Relaxed structures from a DFT study of these cases:
- a 2-atom Ta cluster on α-cristobalite SiO2(101) with 4.9 F per nm²
- a single Ta adatom on α-cristobalite SiO2(101) with 4.9 F per nm²
- a 3-atom Ta cluster on α-cristobalite SiO2(101) with 4.9 F per nm²
- a 4-atom Ta cluster on α-cristobalite SiO2(101) with 4.9 F per nm²
- a 5-atom Ta cluster on α-cristobalite SiO2(101) with 4.9 F per nm²
- a 6-atom Ta cluster on α-cristobalite SiO2(101) with 4.9 F per nm²

They can include metastable forms and reference structures, such as a clean host or a free molecule. Learned potentials proposed many of the starting structures, and made any amorphous part.

A slab (F8H8O56Si32Ta2), relaxed in r2SCAN+rVV10 with the first 40 atoms held:
106
Lattice="12.8567 0 0 -2.0524 12.6918 0 0 0 26.7" pbc="T T F"
H 7.08 2.814 2
H 3.353 5.987 2
H -0.375 9.16 2
H 8.755 12.333 2
H 1.73 0.184 2.474
H 10.859 3.357 2.474
H 7.132 6.53 2.474
H 3.405 9.703 2.474
O 5.86 1.102 3.332
O 2.133 4.275 3.332
O 11.262 7.448 3.332
O 7.535 10.621 3.332
Si 6.589 2.542 3.355
Si 2.862 5.715 3.355
Si -0.866 8.888 3.355
Si 8.264 12.061 3.355
Si 2.254 0.294 3.843
O 9.267 0.518 3.774
Si 11.383 3.467 3.843
O 5.539 3.691 3.774
Si 7.656 6.64 3.843
O 1.812 6.864 3.774
Si 3.929 9.813 3.843
O 10.941 10.037 3.774
O 0 2.816 3.898
O 9.129 5.989 3.898
O 5.402 9.162 3.898
O 1.675 12.335 3.898
Si 5.232 0.017 4.345
O 2.383 1.84 4.29
Si 1.505 3.19 4.345
O 11.512 5.013 4.29
Si 10.634 6.363 4.345
O 7.785 8.186 4.29
Si 6.907 9.536 4.345
O 4.058 11.359 4.29
O 7.806 2.578 4.414
O 4.078 5.75 4.414
O 0.351 8.923 4.414
O 9.48 12.096 4.414
Si 9.105 1.721 4.846
Si 5.373 4.892 4.843
Si 10.78 11.239 4.844
O 10.408 2.674 4.868
O 6.682 5.843 4.867
Si 1.647 8.06 4.854
O 2.952 9.018 4.863
O -0.774 12.193 4.867
O 5.276 0.643 5.835
O 1.481 3.845 5.817
O 10.725 7.004 5.827
O 6.938 10.137 5.848
O 8.907 1.145 6.342
O 5.151 4.296 6.326
O 1.438 7.463 6.332
O 10.573 10.655 6.333
O 9.413 5.236 7.207
Si 4.731 0.33 7.321
Si 0.996 3.579 7.336
Si 10.171 6.671 7.296
O 5.595 8.41 7.298
Si 6.365 9.828 7.325
O 1.945 11.585 7.287
O 0.293 2.112 7.358
O 9.077 7.804 7.698
Si 9.515 1.276 7.834
O 3.677 1.458 7.766
O 7.263 3.807 7.82
Si 5.773 4.434 7.808
O -0.023 4.702 7.848
Si 1.994 7.594 7.849
Si -1.669 10.792 7.822
O 5.351 10.999 7.759
O 10.999 0.654 7.895
O 3.473 6.922 7.919
O -0.198 10.143 7.889
Si 8.767 4.173 8.215
O 2.204 9.157 8.232
Si 12.51 1.008 8.327
O 9.622 2.826 8.299
O 2.31 3.596 8.266
O 5.889 5.98 8.259
Si 4.979 7.309 8.307
Si 1.322 10.491 8.294
O -1.548 12.336 8.278
O 5.947 0.369 8.382
O 7.575 9.822 8.402
O 11.293 6.671 8.455
Si 8.917 9.015 8.747
O 8.553 0.463 8.834
Si 3.529 2.705 8.778
O 4.872 3.593 8.838
O 10.197 9.98 8.809
Si 5.195 12.217 8.806
O 0.984 6.915 8.867
Si -0.145 5.749 9.138
F 8.733 4.895 9.654
F 1.364 11.089 9.75
F 12.531 1.561 9.805
F 5.054 7.902 9.764
F 3.247 2.172 10.226
F 0.989 4.794 10.203
F 8.776 8.379 10.198
F 4.995 11.649 10.252
Ta 10.639 6.177 10.554
Ta -0.665 4.758 11.506

A slab (F8H8O56Si32Ta2), relaxed in r2SCAN+rVV10 with the first 40 atoms held:
106
Lattice="12.8567 0 0 -2.0524 12.6918 0 0 0 26.7" pbc="T T F"
H 7.08 2.814 2
H 3.353 5.987 2
H -0.375 9.16 2
H 8.755 12.333 2
H 1.73 0.184 2.474
H 10.859 3.357 2.474
H 7.132 6.53 2.474
H 3.405 9.703 2.474
O 5.86 1.102 3.332
O 2.133 4.275 3.332
O 11.262 7.448 3.332
O 7.535 10.621 3.332
Si 6.589 2.542 3.355
Si 2.862 5.715 3.355
Si -0.866 8.888 3.355
Si 8.264 12.061 3.355
Si 2.254 0.294 3.843
O 9.267 0.518 3.774
Si 11.383 3.467 3.843
O 5.539 3.691 3.774
Si 7.656 6.64 3.843
O 1.812 6.864 3.774
Si 3.929 9.813 3.843
O 10.941 10.037 3.774
O 0 2.816 3.898
O 9.129 5.989 3.898
O 5.402 9.162 3.898
O 1.675 12.335 3.898
Si 5.232 0.017 4.345
O 2.383 1.84 4.29
Si 1.505 3.19 4.345
O 11.512 5.013 4.29
Si 10.634 6.363 4.345
O 7.785 8.186 4.29
Si 6.907 9.536 4.345
O 4.058 11.359 4.29
O 7.806 2.578 4.414
O 4.078 5.75 4.414
O 0.351 8.923 4.414
O 9.48 12.096 4.414
Si 9.101 1.717 4.848
Si 5.38 4.893 4.835
Si 1.657 8.068 4.848
Si 10.776 11.239 4.844
O 10.404 2.675 4.865
O 6.68 5.851 4.864
O 2.955 9.024 4.867
O -0.774 12.188 4.866
O 5.234 0.636 5.838
O 1.515 3.824 5.832
O 10.647 7.001 5.827
O 6.953 10.18 5.825
O 8.887 1.12 6.331
O 5.182 4.281 6.304
O 10.549 10.64 6.325
O 1.539 7.484 6.365
O 0.086 2.053 7.143
Si 0.917 3.432 7.279
Si 10.16 6.719 7.336
O 5.663 8.441 7.263
Si 6.397 9.887 7.308
Si 4.686 0.424 7.353
O 9.462 5.265 7.39
O 1.895 11.66 7.368
O 5.338 11.018 7.734
Si 9.489 1.241 7.827
O 3.714 1.6 7.798
O 7.292 3.78 7.841
Si 5.806 4.41 7.783
O -0.078 4.621 7.764
O 9.105 7.847 7.791
Si -1.694 10.806 7.81
O 10.937 0.533 7.897
Si 2.08 7.679 7.872
O -0.227 10.146 7.864
Si 12.443 0.977 8.236
O 5.958 5.983 8.17
O 3.581 7.097 8.153
O -1.536 12.36 8.215
O 9.669 2.791 8.251
Si 8.789 4.134 8.322
O 11.455 6.814 8.301
O 2.119 9.207 8.33
Si 1.249 10.569 8.345
O 5.94 0.399 8.375
O 2.067 3.279 8.388
Si 5.178 7.367 8.357
O 7.601 9.899 8.379
O 8.515 0.474 8.848
O 4.788 3.676 8.784
Si -0.216 5.846 8.796
O 1.19 6.694 8.841
Si 8.91 9.077 8.822
O 10.195 10.041 8.843
Si 5.16 12.224 8.798
Si 3.478 2.615 9.136
Ta 2.961 5.1 9.432
F 12.524 1.637 9.662
F 8.771 4.671 9.799
F 5.442 7.97 9.779
F 1.22 11.107 9.818
F 3.569 1.435 10.221
F -0.579 5.372 10.24
F 4.949 11.617 10.228
F 8.704 8.517 10.268
Ta 3.026 4.484 11.557

A slab (F8H8O56Si32Ta2), relaxed in r2SCAN+rVV10 with the first 40 atoms held:
106
Lattice="12.8567 0 0 -2.0524 12.6918 0 0 0 26.7" pbc="T T F"
H 7.08 2.814 2
H 3.353 5.987 2
H -0.375 9.16 2
H 8.755 12.333 2
H 1.73 0.184 2.474
H 10.859 3.357 2.474
H 7.132 6.53 2.474
H 3.405 9.703 2.474
O 5.86 1.102 3.332
O 2.133 4.275 3.332
O 11.262 7.448 3.332
O 7.535 10.621 3.332
Si 6.589 2.542 3.355
Si 2.862 5.715 3.355
Si -0.866 8.888 3.355
Si 8.264 12.061 3.355
Si 2.254 0.294 3.843
O 9.267 0.518 3.774
Si 11.383 3.467 3.843
O 5.539 3.691 3.774
Si 7.656 6.64 3.843
O 1.812 6.864 3.774
Si 3.929 9.813 3.843
O 10.941 10.037 3.774
O 0 2.816 3.898
O 9.129 5.989 3.898
O 5.402 9.162 3.898
O 1.675 12.335 3.898
Si 5.232 0.017 4.345
O 2.383 1.84 4.29
Si 1.505 3.19 4.345
O 11.512 5.013 4.29
Si 10.634 6.363 4.345
O 7.785 8.186 4.29
Si 6.907 9.536 4.345
O 4.058 11.359 4.29
O 7.806 2.578 4.414
O 4.078 5.75 4.414
O 0.351 8.923 4.414
O 9.48 12.096 4.414
Si 9.109 1.735 4.847
Si 10.78 11.238 4.83
O 10.422 2.667 4.862
Si 5.385 4.891 4.854
O 6.672 5.865 4.857
Si 1.641 8.055 4.866
O 2.948 9.014 4.865
O -0.775 12.193 4.87
O 1.559 3.811 5.821
O 10.705 7.063 5.802
O 5.205 0.603 5.855
O 6.877 10.12 5.857
O 5.288 4.275 6.34
O 1.392 7.461 6.347
O 10.541 10.62 6.297
O 8.921 1.265 6.385
O 9.232 5.332 7.068
Si 9.952 6.779 7.187
Si 4.598 0.388 7.34
O 0.12 2.191 7.323
Si 0.875 3.634 7.263
O 5.312 8.571 7.347
Si 6.199 9.924 7.312
O -0.219 4.819 7.42
O 1.82 11.626 7.408
O 8.925 7.992 7.521
O 3.561 1.582 7.686
O 5.295 11.217 7.651
Si 11.092 10.819 7.795
Si 9.462 1.42 7.895
Si 5.794 4.517 7.869
Si 1.813 7.539 7.914
O 10.907 0.706 8.043
O -0.323 10.14 7.968
O 3.306 6.915 8.065
O -1.588 12.385 8.137
O 7.284 3.953 8.157
O 5.789 6.107 8.181
Si 12.463 1.029 8.302
Si 4.822 7.383 8.342
O 1.992 9.102 8.334
O 5.801 0.475 8.417
O 9.703 2.975 8.416
O 2.068 3.66 8.358
O 7.375 9.886 8.431
Si 1.196 10.494 8.382
Si 8.812 4.514 8.483
O 11.023 6.832 8.453
Si 3.398 2.814 8.735
Si 8.759 9.121 8.664
O 4.713 3.74 8.787
Si -0.535 5.673 8.825
O 0.74 6.751 8.838
O 10.011 10.121 8.768
Si 5.096 12.364 8.774
O 8.404 0.684 8.854
F -0.218 1.511 9.803
F 4.96 7.934 9.809
F 1.241 11.064 9.846
Ta 11.013 3.815 10.037
F 8.709 8.398 10.079
F 3.187 2.215 10.17
Ta 9.875 5.959 10.196
F 4.952 11.695 10.182
F 11.436 3.473 11.824
F 9.091 5.99 11.897

A slab (F8H8O56Si32Ta2), relaxed in PBEsol with the first 40 atoms held:
106
Lattice="12.8567 0 0 -2.0524 12.6918 0 0 0 26.7" pbc="T T F"
H 7.08 2.814 2
H 3.353 5.987 2
H -0.375 9.16 2
H 8.755 12.333 2
H 1.73 0.184 2.474
H 10.859 3.357 2.474
H 7.132 6.53 2.474
H 3.405 9.703 2.474
O 5.86 1.102 3.332
O 2.133 4.275 3.332
O 11.262 7.448 3.332
O 7.535 10.621 3.332
Si 6.589 2.542 3.355
Si 2.862 5.715 3.355
Si -0.866 8.888 3.355
Si 8.264 12.061 3.355
Si 2.254 0.294 3.843
O 9.267 0.518 3.774
Si 11.383 3.467 3.843
O 5.539 3.691 3.774
Si 7.656 6.64 3.843
O 1.812 6.864 3.774
Si 3.929 9.813 3.843
O 10.941 10.037 3.774
O 0 2.816 3.898
O 9.129 5.989 3.898
O 5.402 9.162 3.898
O 1.675 12.335 3.898
Si 5.232 0.017 4.345
O 2.383 1.84 4.29
Si 1.505 3.19 4.345
O 11.512 5.013 4.29
Si 10.634 6.363 4.345
O 7.785 8.186 4.29
Si 6.907 9.536 4.345
O 4.058 11.359 4.29
O 7.806 2.578 4.414
O 4.078 5.75 4.414
O 0.351 8.923 4.414
O 9.48 12.096 4.414
Si 9.107 1.718 4.858
O 10.415 2.675 4.883
Si 5.38 4.891 4.86
O 6.687 5.848 4.883
Si 1.649 8.064 4.856
O 2.958 9.02 4.884
Si 10.779 11.236 4.856
O -0.768 12.193 4.884
O 5.27 0.646 5.843
O 1.546 3.822 5.842
O 10.677 6.993 5.836
O 6.935 10.144 5.85
O 1.419 7.48 6.349
O 8.911 1.14 6.36
O 5.188 4.302 6.359
O 10.568 10.653 6.356
Si 1.019 3.554 7.349
Si 4.754 0.371 7.353
O 0.277 2.115 7.365
O 9.408 5.337 7.416
Si 10.152 6.782 7.355
Si 6.474 9.907 7.389
O 1.983 11.613 7.379
O 5.704 8.482 7.473
O 9.137 7.969 7.73
Si 9.543 1.307 7.849
O 3.679 1.508 7.772
O -0.039 4.699 7.778
O 3.57 6.955 7.79
Si 2.094 7.611 7.821
Si -1.629 10.815 7.823
O 5.415 11.08 7.777
O 11.013 0.625 7.912
O 7.294 3.807 7.916
Si 5.809 4.457 7.854
O -0.159 10.136 7.86
O 9.713 2.866 8.267
O 5.934 5.999 8.32
O 2.242 9.159 8.284
Si 1.342 10.493 8.344
O -1.47 12.366 8.269
O 5.978 0.448 8.409
Si 12.519 0.999 8.351
O 2.246 3.606 8.405
Si 8.796 4.192 8.364
O 11.414 6.823 8.376
Si 5.032 7.337 8.38
O 7.718 10.004 8.409
Si 3.534 2.726 8.83
Si -0.181 5.928 8.825
Si 5.231 12.283 8.839
O 8.574 0.561 8.904
O 4.856 3.647 8.882
O 1.163 6.82 8.883
O 10.281 10.049 8.912
Si 8.844 8.962 9.02
F 12.547 1.53 9.842
F 7.537 7.854 9.835
F 1.31 11.029 9.834
F 8.81 4.697 9.871
F 4.838 7.817 9.873
F 3.3 2.154 10.282
F -0.44 5.365 10.277
F 4.998 11.715 10.292
Ta 10.158 9.844 11.025
Ta 9.036 7.888 11.287

A slab (F8H8O56Si32Ta2, net moment 2 μB), relaxed in rev-vdW-DF2 with the first 40 atoms held:
106
Lattice="12.8567 0 0 -2.0524 12.6918 0 0 0 26.7" pbc="T T F"
H 7.08 2.814 2
H 3.353 5.987 2
H -0.375 9.16 2
H 8.755 12.333 2
H 1.73 0.184 2.474
H 10.859 3.357 2.474
H 7.132 6.53 2.474
H 3.405 9.703 2.474
O 5.86 1.102 3.332
O 2.133 4.275 3.332
O 11.262 7.448 3.332
O 7.535 10.621 3.332
Si 6.589 2.542 3.355
Si 2.862 5.715 3.355
Si -0.866 8.888 3.355
Si 8.264 12.061 3.355
Si 2.254 0.294 3.843
O 9.267 0.518 3.774
Si 11.383 3.467 3.843
O 5.539 3.691 3.774
Si 7.656 6.64 3.843
O 1.812 6.864 3.774
Si 3.929 9.813 3.843
O 10.941 10.037 3.774
O 0 2.816 3.898
O 9.129 5.989 3.898
O 5.402 9.162 3.898
O 1.675 12.335 3.898
Si 5.232 0.017 4.345
O 2.383 1.84 4.29
Si 1.505 3.19 4.345
O 11.512 5.013 4.29
Si 10.634 6.363 4.345
O 7.785 8.186 4.29
Si 6.907 9.536 4.345
O 4.058 11.359 4.29
O 7.806 2.578 4.414
O 4.078 5.75 4.414
O 0.351 8.923 4.414
O 9.48 12.096 4.414
Si 9.106 1.715 4.864
O 10.416 2.674 4.893
Si 5.378 4.888 4.867
O 6.689 5.847 4.893
Si 1.647 8.061 4.862
O 2.96 9.018 4.893
Si 10.778 11.233 4.861
O -0.767 12.192 4.893
O 5.271 0.655 5.844
O 1.55 3.837 5.84
O 10.678 7.006 5.837
O 6.937 10.156 5.85
O 8.904 1.119 6.362
O 5.176 4.284 6.362
O 1.401 7.463 6.351
O 10.562 10.63 6.355
Si 4.731 0.363 7.345
O 0.257 2.107 7.321
Si 0.998 3.553 7.338
O 1.966 11.595 7.343
O 9.396 5.325 7.388
Si 10.139 6.778 7.35
O 5.701 8.459 7.442
Si 6.45 9.902 7.381
O 9.119 7.96 7.744
O 3.643 1.494 7.763
O -0.07 4.693 7.766
O 3.564 6.92 7.773
Si 2.089 7.587 7.821
Si -1.633 10.795 7.825
O 5.373 11.065 7.769
O 11.011 0.593 7.917
Si 9.539 1.282 7.853
O 7.288 3.778 7.915
Si 5.8 4.431 7.861
O -0.165 10.099 7.871
O -1.449 12.358 8.241
Si 12.527 0.986 8.326
O 9.716 2.847 8.262
Si 8.796 4.177 8.349
O 5.933 5.978 8.324
O 2.251 9.141 8.275
Si 1.343 10.475 8.329
O 5.946 0.437 8.419
O 2.215 3.595 8.414
O 11.389 6.816 8.391
Si 5.028 7.318 8.365
O 7.686 10.009 8.418
Si 3.505 2.708 8.834
Si -0.202 5.915 8.83
Si 5.202 12.266 8.842
O 8.557 0.537 8.903
O 4.837 3.622 8.885
O 1.15 6.802 8.886
O 10.253 10.068 8.917
Si 8.837 8.984 9.016
F 12.571 1.539 9.815
F 1.331 11.037 9.816
F 8.816 4.704 9.855
F 4.81 7.827 9.852
F 7.498 7.823 9.854
F 3.27 2.122 10.285
F -0.457 5.334 10.282
F 4.975 11.684 10.296
Ta 10.058 9.895 11.109
Ta 8.991 7.895 11.327

A slab (F8H8O56Si32Ta2), relaxed in PBEsol with the first 40 atoms held:
106
Lattice="12.8567 0 0 -2.0524 12.6918 0 0 0 26.7" pbc="T T F"
H 7.08 2.814 2
H 3.353 5.987 2
H -0.375 9.16 2
H 8.755 12.333 2
H 1.73 0.184 2.474
H 10.859 3.357 2.474
H 7.132 6.53 2.474
H 3.405 9.703 2.474
O 5.86 1.102 3.332
O 2.133 4.275 3.332
O 11.262 7.448 3.332
O 7.535 10.621 3.332
Si 6.589 2.542 3.355
Si 2.862 5.715 3.355
Si -0.866 8.888 3.355
Si 8.264 12.061 3.355
Si 2.254 0.294 3.843
O 9.267 0.518 3.774
Si 11.383 3.467 3.843
O 5.539 3.691 3.774
Si 7.656 6.64 3.843
O 1.812 6.864 3.774
Si 3.929 9.813 3.843
O 10.941 10.037 3.774
O 0 2.816 3.898
O 9.129 5.989 3.898
O 5.402 9.162 3.898
O 1.675 12.335 3.898
Si 5.232 0.017 4.345
O 2.383 1.84 4.29
Si 1.505 3.19 4.345
O 11.512 5.013 4.29
Si 10.634 6.363 4.345
O 7.785 8.186 4.29
Si 6.907 9.536 4.345
O 4.058 11.359 4.29
O 7.806 2.578 4.414
O 4.078 5.75 4.414
O 0.351 8.923 4.414
O 9.48 12.096 4.414
Si 5.384 4.893 4.845
Si 9.103 1.716 4.861
O 10.409 2.676 4.881
O 6.686 5.855 4.881
Si 1.661 8.069 4.857
O 2.962 9.027 4.883
Si 10.778 11.238 4.856
O -0.767 12.188 4.882
O 10.651 6.989 5.842
O 6.946 10.159 5.844
O 5.229 0.633 5.851
O 1.516 3.802 5.854
O 5.19 4.285 6.323
O 10.547 10.642 6.345
O 8.88 1.122 6.352
O 1.551 7.492 6.383
O 0.033 2.046 7.149
Si 0.889 3.416 7.3
O 5.645 8.443 7.34
Si 6.4 9.884 7.342
Si 4.687 0.435 7.377
O 9.466 5.265 7.44
Si 10.18 6.717 7.367
O 1.882 11.674 7.405
O 3.719 1.62 7.829
Si 5.82 4.421 7.807
O -0.104 4.616 7.782
O 9.122 7.855 7.817
Si -1.693 10.815 7.838
O 5.345 11.033 7.756
O 10.921 0.492 7.928
Si 9.485 1.238 7.856
O 7.301 3.765 7.875
Si 2.081 7.696 7.899
O -0.227 10.136 7.896
O 5.993 5.991 8.21
O 3.581 7.098 8.237
O -1.521 12.372 8.249
Si 12.423 0.973 8.27
O 9.694 2.788 8.288
O 11.476 6.82 8.337
O 5.94 0.413 8.409
Si 8.797 4.128 8.375
Si 5.188 7.362 8.45
O 2.138 9.225 8.367
O 7.608 9.907 8.415
Si 1.244 10.581 8.393
O 1.989 3.213 8.467
O 4.789 3.698 8.815
Si -0.206 5.827 8.848
Si 5.16 12.229 8.837
O 8.511 0.493 8.902
O 1.19 6.709 8.873
Si 8.922 9.079 8.86
O 10.202 10.059 8.892
Si 3.47 2.64 9.161
Ta 2.905 5.125 9.263
F 12.49 1.631 9.705
F 8.77 4.644 9.867
F 5.464 7.949 9.884
F 1.209 11.106 9.878
F 3.545 1.502 10.293
F -0.607 5.383 10.303
F 8.713 8.518 10.316
F 4.941 11.615 10.272
Ta 3.015 4.708 11.412

A slab (F8H8O56Si32Ta2), relaxed in rev-vdW-DF2 with the first 40 atoms held:
106
Lattice="12.8567 0 0 -2.0524 12.6918 0 0 0 26.7" pbc="T T F"
H 7.08 2.814 2
H 3.353 5.987 2
H -0.375 9.16 2
H 8.755 12.333 2
H 1.73 0.184 2.474
H 10.859 3.357 2.474
H 7.132 6.53 2.474
H 3.405 9.703 2.474
O 5.86 1.102 3.332
O 2.133 4.275 3.332
O 11.262 7.448 3.332
O 7.535 10.621 3.332
Si 6.589 2.542 3.355
Si 2.862 5.715 3.355
Si -0.866 8.888 3.355
Si 8.264 12.061 3.355
Si 2.254 0.294 3.843
O 9.267 0.518 3.774
Si 11.383 3.467 3.843
O 5.539 3.691 3.774
Si 7.656 6.64 3.843
O 1.812 6.864 3.774
Si 3.929 9.813 3.843
O 10.941 10.037 3.774
O 0 2.816 3.898
O 9.129 5.989 3.898
O 5.402 9.162 3.898
O 1.675 12.335 3.898
Si 5.232 0.017 4.345
O 2.383 1.84 4.29
Si 1.505 3.19 4.345
O 11.512 5.013 4.29
Si 10.634 6.363 4.345
O 7.785 8.186 4.29
Si 6.907 9.536 4.345
O 4.058 11.359 4.29
O 7.806 2.578 4.414
O 4.078 5.75 4.414
O 0.351 8.923 4.414
O 9.48 12.096 4.414
Si 9.101 1.713 4.867
O 10.41 2.676 4.891
Si 5.381 4.889 4.855
O 6.688 5.852 4.891
Si 1.659 8.065 4.865
O 2.963 9.026 4.894
Si 10.777 11.235 4.862
O -0.766 12.188 4.892
O 5.235 0.644 5.848
O 10.649 7.017 5.834
O 6.951 10.187 5.837
O 1.517 3.803 5.858
O 5.17 4.272 6.332
O 10.54 10.622 6.347
O 8.871 1.105 6.355
O 1.54 7.469 6.387
O 0.013 2.044 7.145
Si 0.867 3.422 7.299
O 5.65 8.442 7.292
Si 6.382 9.902 7.327
Si 4.662 0.445 7.365
O 9.482 5.261 7.41
Si 10.155 6.738 7.352
O 1.868 11.672 7.389
O -0.128 4.641 7.749
O 5.306 11.038 7.741
O 3.679 1.637 7.786
O 7.32 3.752 7.833
Si 5.828 4.396 7.811
O 9.071 7.858 7.8
Si -1.694 10.794 7.842
O 10.916 0.463 7.933
Si 9.481 1.22 7.861
Si 2.088 7.669 7.901
O -0.226 10.109 7.9
O 5.999 5.977 8.207
O 3.591 7.063 8.21
O -1.514 12.358 8.239
Si 12.421 0.958 8.267
O 9.71 2.776 8.28
Si 8.812 4.122 8.348
O 11.447 6.864 8.335
O 5.906 0.428 8.416
Si 5.197 7.359 8.405
O 2.154 9.209 8.355
O 7.581 9.928 8.419
Si 1.252 10.564 8.382
O 1.943 3.232 8.493
O 4.834 3.659 8.848
Si -0.241 5.852 8.818
Si 5.126 12.232 8.835
O 8.489 0.486 8.905
O 1.187 6.685 8.877
Si 8.889 9.081 8.858
O 10.189 10.042 8.893
Si 3.454 2.629 9.149
Ta 2.944 5.085 9.409
F 12.486 1.618 9.707
F 8.772 4.658 9.84
F 5.461 7.966 9.84
F 1.225 11.094 9.872
F 3.513 1.456 10.259
F -0.62 5.357 10.267
F 8.675 8.501 10.311
F 4.902 11.598 10.266
Ta 3.025 4.665 11.569

A slab (F8H8O56Si32Ta3, net moment 1 μB), relaxed in r2SCAN+rVV10 with the first 40 atoms held:
107
Lattice="12.8567 0 0 -2.0524 12.6918 0 0 0 26.7" pbc="T T F"
H 7.08 2.814 2
H 3.353 5.987 2
H -0.375 9.16 2
H 8.755 12.333 2
H 1.73 0.184 2.474
H 10.859 3.357 2.474
H 7.132 6.53 2.474
H 3.405 9.703 2.474
O 5.86 1.102 3.332
O 2.133 4.275 3.332
O 11.262 7.448 3.332
O 7.535 10.621 3.332
Si 6.589 2.542 3.355
Si 2.862 5.715 3.355
Si -0.866 8.888 3.355
Si 8.264 12.061 3.355
Si 2.254 0.294 3.843
O 9.267 0.518 3.774
Si 11.383 3.467 3.843
O 5.539 3.691 3.774
Si 7.656 6.64 3.843
O 1.812 6.864 3.774
Si 3.929 9.813 3.843
O 10.941 10.037 3.774
O 0 2.816 3.898
O 9.129 5.989 3.898
O 5.402 9.162 3.898
O 1.675 12.335 3.898
Si 5.232 0.017 4.345
O 2.383 1.84 4.29
Si 1.505 3.19 4.345
O 11.512 5.013 4.29
Si 10.634 6.363 4.345
O 7.785 8.186 4.29
Si 6.907 9.536 4.345
O 4.058 11.359 4.29
O 7.806 2.578 4.414
O 4.078 5.75 4.414
O 0.351 8.923 4.414
O 9.48 12.096 4.414
Si 9.104 1.719 4.846
Si 5.375 4.895 4.838
Si 1.646 8.063 4.846
Si 10.779 11.238 4.843
O 10.409 2.671 4.865
O 6.679 5.846 4.867
O 2.952 9.018 4.863
O -0.775 12.195 4.864
O 5.295 0.659 5.825
O 10.652 6.999 5.823
O 6.93 10.161 5.836
O 1.562 3.772 5.86
O 8.904 1.122 6.33
O 5.144 4.313 6.324
O 1.437 7.469 6.326
O 10.587 10.649 6.331
Si 4.717 0.369 7.294
Si 10.16 6.785 7.347
O 5.635 8.465 7.346
Si 6.378 9.899 7.328
O 1.888 11.653 7.27
Si 0.976 3.653 7.363
O 9.396 5.358 7.418
O 0.191 2.243 7.469
O 3.661 1.538 7.673
O 0.087 4.921 7.703
O 9.097 7.96 7.702
O 5.323 11.058 7.722
Si 9.495 1.296 7.825
O 7.293 3.833 7.769
Si 5.824 4.471 7.78
Si 2.046 7.651 7.807
Si -1.667 10.846 7.818
O 10.973 0.65 7.911
O 3.513 6.966 7.874
O -0.202 10.176 7.92
O 9.621 2.842 8.244
O 5.916 6.012 8.244
O 2.243 9.223 8.164
O -1.509 12.418 8.172
Si 8.769 4.201 8.33
Si 5.014 7.34 8.314
Si 1.322 10.53 8.277
O 5.895 0.406 8.393
Si 12.473 1.03 8.351
O 11.39 6.903 8.356
O 7.585 9.962 8.395
O 2.231 3.608 8.457
Si 3.573 2.734 8.725
O 8.508 0.514 8.831
O 4.879 3.645 8.808
Si 8.915 9.136 8.786
O 10.185 10.126 8.847
Si 5.163 12.256 8.79
O 1.05 7.001 8.886
Si -0.362 5.861 9.014
F 11.206 4.638 9.499
F 1.416 11.096 9.745
F 8.575 4.667 9.821
F 5.024 7.888 9.79
F 12.504 1.444 9.872
F 3.343 2.144 10.19
F 8.722 8.531 10.22
F 4.954 11.667 10.228
Ta 1.777 4.18 10.881
Ta 1.105 6.561 11.033
Ta -0.524 4.805 11.375

A slab (F8H8O56Si32Ta3, net moment 1 μB), relaxed in r2SCAN+rVV10 with the first 40 atoms held:
107
Lattice="12.8567 0 0 -2.0524 12.6918 0 0 0 26.7" pbc="T T F"
H 7.08 2.814 2
H 3.353 5.987 2
H -0.375 9.16 2
H 8.755 12.333 2
H 1.73 0.184 2.474
H 10.859 3.357 2.474
H 7.132 6.53 2.474
H 3.405 9.703 2.474
O 5.86 1.102 3.332
O 2.133 4.275 3.332
O 11.262 7.448 3.332
O 7.535 10.621 3.332
Si 6.589 2.542 3.355
Si 2.862 5.715 3.355
Si -0.866 8.888 3.355
Si 8.264 12.061 3.355
Si 2.254 0.294 3.843
O 9.267 0.518 3.774
Si 11.383 3.467 3.843
O 5.539 3.691 3.774
Si 7.656 6.64 3.843
O 1.812 6.864 3.774
Si 3.929 9.813 3.843
O 10.941 10.037 3.774
O 0 2.816 3.898
O 9.129 5.989 3.898
O 5.402 9.162 3.898
O 1.675 12.335 3.898
Si 5.232 0.017 4.345
O 2.383 1.84 4.29
Si 1.505 3.19 4.345
O 11.512 5.013 4.29
Si 10.634 6.363 4.345
O 7.785 8.186 4.29
Si 6.907 9.536 4.345
O 4.058 11.359 4.29
O 7.806 2.578 4.414
O 4.078 5.75 4.414
O 0.351 8.923 4.414
O 9.48 12.096 4.414
Si 9.103 1.722 4.845
Si 5.373 4.883 4.841
Si 1.658 8.065 4.843
Si 10.781 11.242 4.836
O 10.409 2.673 4.864
O 6.68 5.834 4.856
O 2.945 9.035 4.859
O -0.774 12.197 4.862
O 5.268 0.689 5.815
O 1.541 3.832 5.828
O 10.631 6.999 5.839
O 6.903 10.125 5.852
O 8.913 1.153 6.345
O 5.159 4.174 6.272
O 1.533 7.45 6.331
O 10.6 10.659 6.324
Si 4.653 0.522 7.288
Si 0.948 3.692 7.316
Si 10.057 6.85 7.344
O 1.765 11.836 7.307
O 0.1 2.321 7.383
O 9.242 5.457 7.414
Si 6.335 9.957 7.361
O 5.502 8.603 7.524
O -0.01 4.944 7.647
O 3.661 1.734 7.657
Si 5.748 4.518 7.739
O 9.118 8.096 7.743
O 5.352 11.225 7.652
Si 9.483 1.394 7.84
Si 2.108 7.75 7.817
Si -1.688 10.944 7.807
O 7.201 3.818 7.913
O 5.898 6.088 7.857
O 10.94 0.722 7.993
O 2.221 9.356 8.004
O -0.238 10.254 7.987
O -1.51 12.525 8.091
O 9.634 2.963 8.187
O 3.508 7.046 8.178
Si 12.462 1.119 8.327
Si 8.686 4.262 8.334
Si 1.292 10.634 8.251
O 5.845 0.513 8.381
O 2.135 3.709 8.412
O 11.272 6.866 8.409
O 7.568 10.097 8.407
Si 5.264 7.391 8.636
Si 5.135 12.393 8.722
Si 3.475 2.889 8.768
O 4.745 3.867 8.833
Si -0.229 6.09 8.759
O 1.011 7.118 8.847
Si 8.892 9.279 8.823
O 10.145 10.295 8.846
O 8.451 0.678 8.863
F 6.885 7.644 9.445
F 12.587 1.575 9.826
F 8.717 4.736 9.834
F 1.506 11.084 9.759
F 3.294 2.236 10.184
F -0.352 5.428 10.179
F 4.878 11.734 10.161
F 8.868 8.779 10.316
Ta 3.575 6.972 10.461
Ta 3.887 9.435 10.831
Ta 5.707 7.846 11.229
